Relaxed structures from a DFT study of these cases:
- the reaction Mo(CO)6 → Mo(CO)5* + CO on methylated amorphous SiO2 (a model of SiOCH), with 2.8 Si-CH3 and 1.4 OH per nm²
- Mo(CO)6 adsorbed on methylated amorphous SiO2 (a model of SiOCH), with 2.8 Si-CH3 and 1.4 OH per nm²

They can include metastable forms and reference structures, such as a clean host or a free molecule. Learned potentials proposed many of the starting structures, and made any amorphous part.

A slab (C10H20MoO62Si29), relaxed in r2SCAN+rVV10 with the first 34 atoms held:
122
Lattice="12.0481 0 0 -0.1842 12.0409 0 0 0 32.5" pbc="T T F"
H 6.495 8.504 6
H 1.397 2.37 6.221
H 5.891 4.253 6.189
H 11.44 11.547 6.236
O 0.269 11.59 6.618
O 0.771 2.226 6.933
O 8.161 3.645 7.092
H 10.634 4.226 7.212
Si 6.606 3.958 7.436
Si 6.571 8.685 7.449
Si 0.771 0.764 7.654
O 7.192 10.182 7.744
H 2.94 4.14 7.884
Si 9.444 3.98 8.027
O 5.941 2.668 8.148
O 7.549 7.546 8.092
O 5.076 8.57 8.086
O 2.237 0.405 8.21
O 6.488 5.182 8.481
O 9.145 0.083 8.704
O 11.695 0.874 8.784
O 9.067 5.368 8.81
O 3.884 10.753 8.875
O 9.703 2.679 8.951
Si 7.654 6.183 8.968
Si 7.948 10.878 9
Si 3.326 0.06 9.346
Si 10.2 1.178 9.301
Si 4.285 9.267 9.312
O 8.806 9.659 9.647
O 2.968 8.441 9.835
O 6.863 11.426 10.101
O 5.329 9.28 10.562
O 2.308 11.819 10.685
Si 3.014 4.3 9.33
O 3.021 5.895 9.464
O 4.474 1.162 9.661
Si 5.364 2.514 9.669
O 4.38 3.742 9.991
O 1.796 3.609 10.149
O 7.308 6.46 10.517
Si 2.852 7.022 10.577
O 6.534 2.623 10.808
O 10.321 1.089 10.904
Si 9.198 9.481 11.215
O 1.408 6.79 11.28
O 11.72 3.265 11.54
O 10.673 10.031 11.49
O 4.135 7.032 11.583
Si 1.292 3.319 11.663
O 9.019 7.967 11.72
Si 7.089 11.469 11.715
Si 10.461 2.337 11.925
O 9.033 3.159 11.867
Si 4.972 8.398 11.917
Si 7.574 2.413 12.036
Si 7.677 7.087 11.953
Si 1.997 0.296 12.128
O 7.932 0.847 12.071
O 8.169 10.349 12.097
O 1.957 1.929 12.199
O 0.305 11.838 12.33
O 6.411 7.96 12.517
O 1.677 4.577 12.644
Si 1.151 6.126 12.744
O 5.856 11.275 12.742
Si 11.429 10.612 12.793
O 3.988 9.249 12.87
O 8.006 5.959 13.037
O 11.687 6.139 13.337
O 0.27 9.366 13.301
O 2.722 11.609 13.256
O 10.747 1.825 13.418
O 7.064 2.765 13.536
O 1.923 7.173 13.734
H 9.207 3.882 13.759
Si 3.351 10.278 13.95
O 10.4 11.252 13.892
Si 1.131 8.478 14.352
Si 5.958 11.253 14.407
Si 10.311 0.704 14.502
O 9.152 4.27 14.643
Si 8.494 5.77 14.582
H 7.046 9.119 14.702
H 8.266 10.383 14.714
O 6.219 0.734 14.93
O 8.773 1.043 14.862
Si 7.363 1.88 14.91
Si 11.301 6.478 14.923
O 2.274 9.488 14.877
O 4.516 10.736 14.948
O 3.266 2.142 14.96
O 9.71 6.797 14.961
C 7.262 10.132 15.045
H 6.216 5.486 15.431
O 0.059 7.844 15.383
H 11.498 4.142 15.635
C 7.092 6.064 15.729
H 6.821 7.121 15.698
O 11.243 0.803 15.824
C 3.129 1.74 16.017
C 11.853 5.101 16.011
H 0.897 5.081 16.054
H 7.234 10.142 16.137
H 11.075 1.529 16.429
C 7.184 2.789 16.494
H 6.268 3.38 16.513
H 8.025 3.44 16.716
H 7.339 5.819 16.762
H 11.486 5.23 17.031
H 7.107 2.036 17.282
O 0.985 10.586 17.296
C 1.634 11.5 17.495
C 4.678 0.075 17.873
O 5.47 11.525 17.86
Mo 2.917 1.143 17.982
C 1.131 2.114 18.099
O 0.096 2.605 18.159
C 3.938 2.831 18.526
O 4.498 3.78 18.828
C 2.77 0.636 19.961
O 2.696 0.368 21.069

A slab (C10H20MoO62Si29), relaxed in r2SCAN+rVV10 with the first 34 atoms held:
122
Lattice="12.0481 0 0 -0.1842 12.0409 0 0 0 32.5" pbc="T T F"
H 6.495 8.504 6
H 1.397 2.37 6.221
H 5.891 4.253 6.189
H 11.44 11.547 6.236
O 0.269 11.59 6.618
O 0.771 2.226 6.933
O 8.161 3.645 7.092
H 10.634 4.226 7.212
Si 6.606 3.958 7.436
Si 6.571 8.685 7.449
Si 0.771 0.764 7.654
O 7.192 10.182 7.744
H 2.94 4.14 7.884
Si 9.444 3.98 8.027
O 5.941 2.668 8.148
O 7.549 7.546 8.092
O 5.076 8.57 8.086
O 2.237 0.405 8.21
O 6.488 5.182 8.481
O 9.145 0.083 8.704
O 11.695 0.874 8.784
O 9.067 5.368 8.81
O 3.884 10.753 8.875
O 9.703 2.679 8.951
Si 7.654 6.183 8.968
Si 7.948 10.878 9
Si 3.326 0.06 9.346
Si 10.2 1.178 9.301
Si 4.285 9.267 9.312
O 8.806 9.659 9.647
O 2.968 8.441 9.835
O 6.863 11.426 10.101
O 5.329 9.28 10.562
O 2.308 11.819 10.685
Si 3.014 4.299 9.331
O 3.015 5.894 9.469
O 4.474 1.163 9.662
Si 5.366 2.515 9.67
O 4.382 3.744 9.99
O 1.798 3.604 10.15
O 7.306 6.462 10.516
Si 2.85 7.024 10.581
O 6.536 2.628 10.81
O 10.326 1.089 10.904
Si 9.201 9.478 11.212
O 1.408 6.794 11.289
O 11.723 3.265 11.542
O 10.682 10.019 11.474
O 4.134 7.034 11.586
Si 1.295 3.319 11.666
O 9.018 7.966 11.72
Si 7.094 11.468 11.714
Si 10.467 2.334 11.929
O 9.04 3.156 11.873
Si 4.971 8.401 11.918
Si 7.578 2.412 12.037
Si 7.674 7.089 11.953
Si 1.998 0.297 12.128
O 7.937 0.848 12.058
O 8.177 10.352 12.096
O 1.958 1.928 12.205
O 0.307 11.834 12.325
O 6.41 7.965 12.517
O 1.682 4.575 12.645
O 5.864 11.275 12.745
Si 1.155 6.122 12.752
Si 11.438 10.598 12.775
O 3.985 9.255 12.869
O 7.999 5.961 13.037
O 11.693 6.137 13.348
O 0.291 9.357 13.279
O 2.722 11.616 13.263
O 10.764 1.816 13.418
O 7.072 2.754 13.54
H 9.216 3.894 13.738
O 1.932 7.167 13.744
O 10.405 11.222 13.88
Si 3.352 10.283 13.952
Si 1.138 8.476 14.347
Si 5.963 11.25 14.411
Si 10.325 0.686 14.488
O 9.166 4.276 14.624
Si 8.498 5.769 14.579
H 7.034 9.106 14.703
H 8.263 10.361 14.706
O 8.78 1.002 14.823
O 6.23 0.729 14.94
Si 7.389 1.862 14.908
Si 11.299 6.484 14.931
O 2.273 9.493 14.88
O 4.518 10.738 14.949
O 3.421 2.316 14.962
O 9.707 6.806 14.957
C 7.26 10.117 15.044
H 6.222 5.473 15.426
O 0.054 7.862 15.376
C 7.097 6.048 15.732
H 6.826 7.105 15.717
O 11.238 0.87 15.813
H 11.452 4.165 15.751
C 3.297 1.933 16.028
H 0.896 5.081 16.041
C 11.852 5.134 16.048
H 7.237 10.128 16.136
H 11.582 0.071 16.219
C 7.258 2.771 16.495
H 6.365 3.395 16.527
H 8.128 3.386 16.704
H 7.347 5.786 16.761
H 11.544 5.333 17.076
O 0.929 11 17.124
H 7.167 2.019 17.283
C 1.689 11.808 17.414
C 4.779 0.135 17.847
O 5.533 11.525 17.835
Mo 3.09 1.302 17.988
C 1.381 2.414 18.239
O 0.423 3.002 18.433
C 4.207 2.92 18.592
O 4.803 3.832 18.933
C 2.919 0.699 19.936
O 2.828 0.364 21.024

A slab (C10H20MoO62Si29), relaxed in r2SCAN+rVV10 with the first 34 atoms held:
122
Lattice="12.0481 0 0 -0.1842 12.0409 0 0 0 32.5" pbc="T T F"
H 6.495 8.504 6
H 1.397 2.37 6.221
H 5.891 4.253 6.189
H 11.44 11.547 6.236
O 0.269 11.59 6.618
O 0.771 2.226 6.933
O 8.161 3.645 7.092
H 10.634 4.226 7.212
Si 6.606 3.958 7.436
Si 6.571 8.685 7.449
Si 0.771 0.764 7.654
O 7.192 10.182 7.744
H 2.94 4.14 7.884
Si 9.444 3.98 8.027
O 5.941 2.668 8.148
O 7.549 7.546 8.092
O 5.076 8.57 8.086
O 2.237 0.405 8.21
O 6.488 5.182 8.481
O 9.145 0.083 8.704
O 11.695 0.874 8.784
O 9.067 5.368 8.81
O 3.884 10.753 8.875
O 9.703 2.679 8.951
Si 7.654 6.183 8.968
Si 7.948 10.878 9
Si 3.326 0.06 9.346
Si 10.2 1.178 9.301
Si 4.285 9.267 9.312
O 8.806 9.659 9.647
O 2.968 8.441 9.835
O 6.863 11.426 10.101
O 5.329 9.28 10.562
O 2.308 11.819 10.685
Si 3.015 4.299 9.331
O 3.015 5.894 9.468
O 4.474 1.163 9.662
Si 5.366 2.515 9.67
O 4.382 3.744 9.99
O 1.799 3.604 10.15
O 7.306 6.462 10.516
Si 2.85 7.024 10.581
O 6.536 2.628 10.81
O 10.326 1.089 10.904
Si 9.201 9.478 11.212
O 1.409 6.794 11.29
O 11.723 3.266 11.542
O 10.682 10.019 11.474
O 4.135 7.034 11.585
Si 1.295 3.319 11.666
O 9.018 7.966 11.72
Si 7.094 11.468 11.714
Si 10.467 2.335 11.929
O 9.04 3.156 11.873
Si 4.971 8.401 11.918
Si 7.578 2.412 12.037
Si 7.674 7.088 11.953
Si 1.998 0.296 12.128
O 7.937 0.847 12.058
O 8.178 10.352 12.096
O 1.958 1.928 12.205
O 0.307 11.833 12.325
O 6.41 7.965 12.517
O 1.683 4.575 12.645
O 5.864 11.274 12.745
Si 1.156 6.123 12.752
Si 11.438 10.598 12.775
O 3.985 9.254 12.869
O 8 5.961 13.037
O 11.693 6.137 13.348
O 0.29 9.357 13.279
O 2.722 11.616 13.262
O 10.765 1.817 13.418
O 7.073 2.754 13.54
H 9.217 3.894 13.739
O 1.932 7.167 13.744
O 10.404 11.222 13.879
Si 3.352 10.283 13.952
Si 1.138 8.477 14.347
Si 5.964 11.249 14.411
Si 10.327 0.687 14.487
O 9.167 4.276 14.625
Si 8.499 5.769 14.578
H 7.038 9.106 14.698
H 8.264 10.365 14.711
O 8.781 1.003 14.823
O 6.231 0.728 14.94
Si 7.389 1.862 14.908
Si 11.299 6.484 14.931
O 2.273 9.493 14.88
O 4.518 10.738 14.949
O 3.412 2.309 14.956
O 9.708 6.806 14.957
C 7.26 10.117 15.044
H 6.223 5.469 15.425
O 0.054 7.862 15.377
C 7.096 6.048 15.73
H 6.821 7.105 15.711
O 11.243 0.87 15.81
H 11.454 4.165 15.751
C 3.277 1.92 16.018
H 0.897 5.083 16.044
C 11.852 5.135 16.048
H 7.233 10.122 16.136
H 11.566 0.069 16.229
C 7.256 2.771 16.494
H 6.361 3.393 16.525
H 8.124 3.39 16.703
H 7.345 5.791 16.76
H 11.541 5.332 17.076
O 0.911 10.976 17.139
H 7.167 2.02 17.283
C 1.669 11.788 17.419
C 4.764 0.14 17.842
O 5.523 11.539 17.834
Mo 3.066 1.294 17.979
C 1.353 2.402 18.228
O 0.394 2.988 18.422
C 4.175 2.921 18.567
O 4.767 3.84 18.896
C 2.917 0.706 19.934
O 2.847 0.382 21.027

A slab (C10H20MoO62Si29), relaxed in r2SCAN+rVV10 with the first 34 atoms held:
122
Lattice="12.0481 0 0 -0.1842 12.0409 0 0 0 32.5" pbc="T T F"
H 6.495 8.504 6
H 1.397 2.37 6.221
H 5.891 4.253 6.189
H 11.44 11.547 6.236
O 0.269 11.59 6.618
O 0.771 2.226 6.933
O 8.161 3.645 7.092
H 10.634 4.226 7.212
Si 6.606 3.958 7.436
Si 6.571 8.685 7.449
Si 0.771 0.764 7.654
O 7.192 10.182 7.744
H 2.94 4.14 7.884
Si 9.444 3.98 8.027
O 5.941 2.668 8.148
O 7.549 7.546 8.092
O 5.076 8.57 8.086
O 2.237 0.405 8.21
O 6.488 5.182 8.481
O 9.145 0.083 8.704
O 11.695 0.874 8.784
O 9.067 5.368 8.81
O 3.884 10.753 8.875
O 9.703 2.679 8.951
Si 7.654 6.183 8.968
Si 7.948 10.878 9
Si 3.326 0.06 9.346
Si 10.2 1.178 9.301
Si 4.285 9.267 9.312
O 8.806 9.659 9.647
O 2.968 8.441 9.835
O 6.863 11.426 10.101
O 5.329 9.28 10.562
O 2.308 11.819 10.685
Si 3.013 4.298 9.331
O 3.012 5.893 9.468
O 4.474 1.163 9.663
Si 5.367 2.515 9.671
O 4.381 3.743 9.99
O 1.797 3.6 10.149
O 7.313 6.464 10.518
Si 2.85 7.023 10.58
O 6.537 2.631 10.81
O 10.327 1.085 10.903
Si 9.202 9.486 11.212
O 1.408 6.79 11.291
O 10.676 10.046 11.473
O 11.727 3.257 11.552
O 4.137 7.032 11.582
Si 1.298 3.317 11.666
O 9.026 7.972 11.72
Si 7.09 11.467 11.716
Si 10.468 2.325 11.936
O 9.043 3.151 11.877
Si 4.975 8.397 11.916
Si 7.577 2.414 12.04
Si 7.683 7.092 11.954
Si 2.01 0.3 12.129
O 7.93 0.848 12.06
O 8.174 10.352 12.098
O 1.969 1.932 12.212
O 0.325 11.829 12.346
O 6.414 7.964 12.516
O 1.693 4.573 12.642
Si 1.165 6.119 12.756
Si 11.435 10.604 12.782
O 5.863 11.267 12.75
O 3.985 9.251 12.864
O 8.016 5.97 13.041
O 0.265 9.338 13.267
O 2.753 11.632 13.253
O 10.763 1.798 13.42
O 11.712 6.124 13.375
O 7.07 2.761 13.54
H 9.222 3.893 13.736
O 1.944 7.173 13.736
Si 3.36 10.289 13.939
O 10.421 11.231 13.899
Si 1.135 8.476 14.328
Si 5.962 11.256 14.417
Si 10.31 0.69 14.514
O 9.188 4.28 14.62
Si 8.518 5.772 14.581
H 7.021 9.112 14.748
H 8.262 10.358 14.711
O 8.762 1.003 14.823
O 6.212 0.737 14.933
Si 7.374 1.868 14.913
O 2.254 9.515 14.851
Si 11.316 6.482 14.955
O 9.726 6.81 14.967
O 4.521 10.72 14.954
C 7.259 10.13 15.062
H 6.244 5.476 15.443
O 0.081 7.861 15.389
C 7.122 6.053 15.737
H 6.847 7.109 15.713
H 11.43 4.181 15.827
O 11.11 0.881 15.901
H 11.984 0.501 16.012
H 0.898 5.069 16.08
C 11.855 5.147 16.097
H 7.254 10.165 16.155
O 4.253 7.841 16.414
C 7.248 2.773 16.5
H 6.337 3.37 16.552
H 8.107 3.409 16.693
O 1.579 11.757 16.722
H 7.378 5.802 16.767
H 11.562 5.383 17.122
C 3.86 8.571 17.197
H 7.191 2.013 17.283
C 2.167 11.04 17.395
O 5.793 11.617 18.169
C 4.863 10.986 18.373
Mo 3.197 9.831 18.685
C 1.526 8.643 18.883
O 0.605 7.976 18.966
C 4.215 8.683 20.054
C 2.588 11.04 20.227
O 4.781 8.061 20.825
O 2.26 11.707 21.093

A slab (C10H20MoO62Si29), relaxed in r2SCAN+rVV10 with the first 34 atoms held:
122
Lattice="12.0481 0 0 -0.1842 12.0409 0 0 0 32.5" pbc="T T F"
H 6.495 8.504 6
H 1.397 2.37 6.221
H 5.891 4.253 6.189
H 11.44 11.547 6.236
O 0.269 11.59 6.618
O 0.771 2.226 6.933
O 8.161 3.645 7.092
H 10.634 4.226 7.212
Si 6.606 3.958 7.436
Si 6.571 8.685 7.449
Si 0.771 0.764 7.654
O 7.192 10.182 7.744
H 2.94 4.14 7.884
Si 9.444 3.98 8.027
O 5.941 2.668 8.148
O 7.549 7.546 8.092
O 5.076 8.57 8.086
O 2.237 0.405 8.21
O 6.488 5.182 8.481
O 9.145 0.083 8.704
O 11.695 0.874 8.784
O 9.067 5.368 8.81
O 3.884 10.753 8.875
O 9.703 2.679 8.951
Si 7.654 6.183 8.968
Si 7.948 10.878 9
Si 3.326 0.06 9.346
Si 10.2 1.178 9.301
Si 4.285 9.267 9.312
O 8.806 9.659 9.647
O 2.968 8.441 9.835
O 6.863 11.426 10.101
O 5.329 9.28 10.562
O 2.308 11.819 10.685
Si 3.013 4.297 9.33
O 3.011 5.892 9.463
O 4.473 1.163 9.661
Si 5.364 2.515 9.668
O 4.381 3.745 9.99
O 1.799 3.597 10.149
O 7.313 6.461 10.518
Si 2.851 7.022 10.576
O 6.536 2.628 10.803
O 10.322 1.088 10.905
Si 9.203 9.486 11.214
O 1.408 6.789 11.283
O 11.727 3.259 11.546
O 10.678 10.038 11.49
O 4.139 7.027 11.576
Si 1.3 3.312 11.666
O 9.023 7.972 11.72
Si 7.089 11.468 11.715
Si 10.462 2.336 11.926
O 9.036 3.158 11.868
Si 4.971 8.396 11.916
Si 7.573 2.416 12.033
Si 7.681 7.091 11.953
Si 2.011 0.292 12.135
O 7.926 0.849 12.068
O 8.177 10.356 12.097
O 1.969 1.926 12.213
O 0.321 11.831 12.346
O 6.412 7.961 12.515
O 1.689 4.572 12.641
Si 1.161 6.119 12.746
O 5.858 11.26 12.74
Si 11.433 10.61 12.798
O 3.977 9.237 12.868
O 8.015 5.967 13.039
O 2.751 11.607 13.248
O 0.258 9.352 13.307
O 10.747 1.823 13.419
O 11.702 6.126 13.354
O 7.057 2.773 13.529
O 1.936 7.171 13.73
H 9.201 3.883 13.756
O 10.407 11.253 13.899
Si 3.359 10.275 13.954
Si 1.139 8.47 14.346
Si 5.961 11.246 14.407
Si 10.294 0.704 14.498
O 9.162 4.274 14.639
Si 8.505 5.775 14.583
H 7.069 9.126 14.707
H 8.283 10.396 14.726
O 8.753 1.04 14.839
O 6.203 0.733 14.913
Si 7.344 1.878 14.901
Si 11.312 6.468 14.936
O 2.265 9.494 14.877
O 9.724 6.798 14.968
C 7.277 10.141 15.049
O 4.535 10.697 14.951
H 6.229 5.489 15.436
O 0.081 7.833 15.393
H 11.493 4.14 15.666
C 7.104 6.069 15.731
H 6.831 7.126 15.699
O 11.194 0.814 15.843
C 11.852 5.098 16.04
H 0.895 5.073 16.091
H 7.249 10.147 16.141
O 2.278 0.299 16.187
H 11.023 1.561 16.42
C 7.182 2.782 16.488
H 6.256 3.357 16.524
H 8.018 3.442 16.697
H 7.354 5.826 16.764
O 10.225 9.833 16.793
C 1.602 11.71 17
H 11.478 5.241 17.056
H 7.125 2.026 17.274
C 11.159 10.119 17.381
O 2.276 7.996 17.764
C 1.725 8.956 18.042
Mo 0.713 10.681 18.55
C 11.913 0.356 18.93
O 11.32 1.327 19.065
C 2.243 11.264 19.783
C 11.886 9.727 20.137
O 3.084 11.594 20.482
O 11.399 9.204 21.029

A slab (C4H20O56Si29), relaxed in r2SCAN+rVV10 with the first 34 atoms held:
109
Lattice="12.0481 0 0 -0.1842 12.0409 0 0 0 32.5" pbc="T T F"
H 6.495 8.504 6
H 1.397 2.37 6.221
H 5.891 4.253 6.189
H 11.44 11.547 6.236
O 0.269 11.59 6.618
O 0.771 2.226 6.933
O 8.161 3.645 7.092
H 10.634 4.226 7.212
Si 6.606 3.958 7.436
Si 6.571 8.685 7.449
Si 0.771 0.764 7.654
O 7.192 10.182 7.744
H 2.94 4.14 7.884
Si 9.444 3.98 8.027
O 5.941 2.668 8.148
O 7.549 7.546 8.092
O 5.076 8.57 8.086
O 2.237 0.405 8.21
O 6.488 5.182 8.481
O 9.145 0.083 8.704
O 11.695 0.874 8.784
O 9.067 5.368 8.81
O 3.884 10.753 8.875
O 9.703 2.679 8.951
Si 7.654 6.183 8.968
Si 7.948 10.878 9
Si 3.326 0.06 9.346
Si 10.2 1.178 9.301
Si 4.285 9.267 9.312
O 8.806 9.659 9.647
O 2.968 8.441 9.835
O 6.863 11.426 10.101
O 5.329 9.28 10.562
O 2.308 11.819 10.685
Si 3.015 4.298 9.331
O 3.014 5.893 9.467
O 4.473 1.163 9.661
Si 5.366 2.514 9.669
O 4.383 3.744 9.991
O 1.801 3.6 10.151
O 7.307 6.463 10.516
Si 2.851 7.023 10.579
O 6.537 2.624 10.807
O 10.322 1.086 10.904
Si 9.203 9.481 11.212
O 1.408 6.792 11.286
O 11.726 3.258 11.543
O 10.682 10.026 11.479
O 4.136 7.032 11.582
Si 1.298 3.315 11.667
O 9.019 7.968 11.72
Si 7.092 11.466 11.714
Si 10.464 2.333 11.926
O 9.038 3.156 11.867
Si 4.968 8.401 11.919
Si 7.577 2.413 12.035
Si 7.675 7.091 11.952
Si 2.005 0.293 12.134
O 7.931 0.846 12.071
O 8.178 10.353 12.096
O 1.967 1.928 12.213
O 0.313 11.833 12.332
O 6.409 7.963 12.517
O 1.681 4.576 12.644
Si 1.154 6.124 12.749
O 5.861 11.261 12.74
Si 11.433 10.606 12.785
O 3.976 9.247 12.869
O 8.004 5.961 13.034
O 11.691 6.132 13.346
O 0.269 9.356 13.295
O 2.736 11.613 13.259
O 10.751 1.82 13.419
O 7.068 2.766 13.534
O 1.925 7.171 13.741
H 9.211 3.882 13.758
O 10.392 11.241 13.873
Si 3.352 10.278 13.959
Si 1.132 8.479 14.352
Si 5.962 11.244 14.405
Si 10.312 0.69 14.494
O 9.157 4.274 14.64
Si 8.495 5.772 14.576
H 7.065 9.118 14.706
H 8.278 10.388 14.72
O 6.222 0.728 14.917
O 8.777 1.038 14.856
Si 7.365 1.873 14.904
Si 11.298 6.481 14.927
O 2.265 9.495 14.883
O 4.531 10.712 14.948
O 9.708 6.803 14.959
C 7.274 10.133 15.047
H 6.218 5.48 15.424
O 0.059 7.846 15.385
H 11.482 4.151 15.651
C 7.092 6.061 15.723
H 6.818 7.118 15.692
O 11.248 0.756 15.813
C 11.838 5.108 16.03
H 0.88 5.084 16.084
H 7.244 10.14 16.14
H 11.144 1.508 16.398
C 7.193 2.78 16.489
H 6.273 3.363 16.514
H 8.033 3.434 16.703
H 7.34 5.816 16.755
H 11.459 5.248 17.044
H 7.121 2.025 17.276

A slab (C9H20MoO61Si29), relaxed in r2SCAN+rVV10 with the first 34 atoms held:
120
Lattice="12.0481 0 0 -0.1842 12.0409 0 0 0 32.5" pbc="T T F"
H 6.495 8.504 6
H 1.397 2.37 6.221
H 5.891 4.253 6.189
H 11.44 11.547 6.236
O 0.269 11.59 6.618
O 0.771 2.226 6.933
O 8.161 3.645 7.092
H 10.634 4.226 7.212
Si 6.606 3.958 7.436
Si 6.571 8.685 7.449
Si 0.771 0.764 7.654
O 7.192 10.182 7.744
H 2.94 4.14 7.884
Si 9.444 3.98 8.027
O 5.941 2.668 8.148
O 7.549 7.546 8.092
O 5.076 8.57 8.086
O 2.237 0.405 8.21
O 6.488 5.182 8.481
O 9.145 0.083 8.704
O 11.695 0.874 8.784
O 9.067 5.368 8.81
O 3.884 10.753 8.875
O 9.703 2.679 8.951
Si 7.654 6.183 8.968
Si 7.948 10.878 9
Si 3.326 0.06 9.346
Si 10.2 1.178 9.301
Si 4.285 9.267 9.312
O 8.806 9.659 9.647
O 2.968 8.441 9.835
O 6.863 11.426 10.101
O 5.329 9.28 10.562
O 2.308 11.819 10.685
Si 3.017 4.298 9.33
O 3.025 5.893 9.475
O 4.475 1.161 9.663
Si 5.368 2.514 9.67
O 4.383 3.742 9.991
O 1.8 3.597 10.142
O 7.311 6.46 10.516
Si 2.846 7.025 10.583
O 6.538 2.629 10.808
O 10.324 1.084 10.903
Si 9.197 9.484 11.216
O 1.401 6.788 11.281
O 11.727 3.256 11.533
O 10.669 10.04 11.493
O 4.124 7.047 11.597
Si 1.297 3.315 11.659
O 9.027 7.968 11.716
Si 7.087 11.473 11.714
Si 10.468 2.329 11.928
O 9.043 3.155 11.864
Si 4.986 8.397 11.919
Si 7.58 2.417 12.037
Si 7.689 7.082 11.952
Si 1.998 0.3 12.126
O 7.93 0.849 12.058
O 8.159 10.346 12.098
O 1.968 1.93 12.206
O 0.313 11.833 12.335
O 6.422 7.956 12.512
O 1.69 4.572 12.632
Si 1.154 6.114 12.747
Si 11.433 10.608 12.797
O 5.854 11.287 12.753
O 4.046 9.268 12.904
O 8.017 5.957 13.034
O 0.285 9.359 13.284
O 2.736 11.618 13.253
O 10.765 1.815 13.413
O 11.701 6.119 13.359
O 7.074 2.766 13.536
H 9.237 3.902 13.725
O 1.937 7.167 13.723
Si 3.349 10.287 13.943
O 10.42 11.237 13.912
Si 1.134 8.462 14.336
Si 5.975 11.275 14.411
Si 10.333 0.708 14.513
O 9.178 4.271 14.616
Si 8.509 5.765 14.58
H 7.007 9.107 14.618
H 8.244 10.353 14.701
O 8.774 1.006 14.807
O 6.24 0.749 14.933
Si 7.402 1.89 14.913
Si 11.308 6.465 14.947
O 2.285 9.474 14.855
O 9.719 6.8 14.959
C 7.237 10.095 15.021
O 4.495 10.79 14.982
H 6.232 5.464 15.435
O 0.069 7.845 15.377
C 7.104 6.05 15.726
H 6.825 7.106 15.69
O 11.203 0.953 15.84
H 11.459 4.149 15.772
H 0.895 5.068 16.084
C 11.852 5.12 16.071
H 7.22 10.04 16.11
H 11.676 0.236 16.273
C 7.283 2.793 16.499
O 3.848 2.39 16.611
H 6.379 3.399 16.555
H 8.151 3.418 16.688
C 3.965 1.275 16.839
H 7.356 5.814 16.76
H 11.526 5.323 17.094
O 0.764 11.107 17.059
C 1.916 11.175 17.059
H 7.226 2.042 17.289
Mo 3.915 11.322 17.29
C 3.985 9.306 17.654
O 3.995 8.18 17.855
C 5.867 11.531 17.879
O 6.907 11.675 18.339
C 3.493 11.698 19.154
O 3.242 11.92 20.256
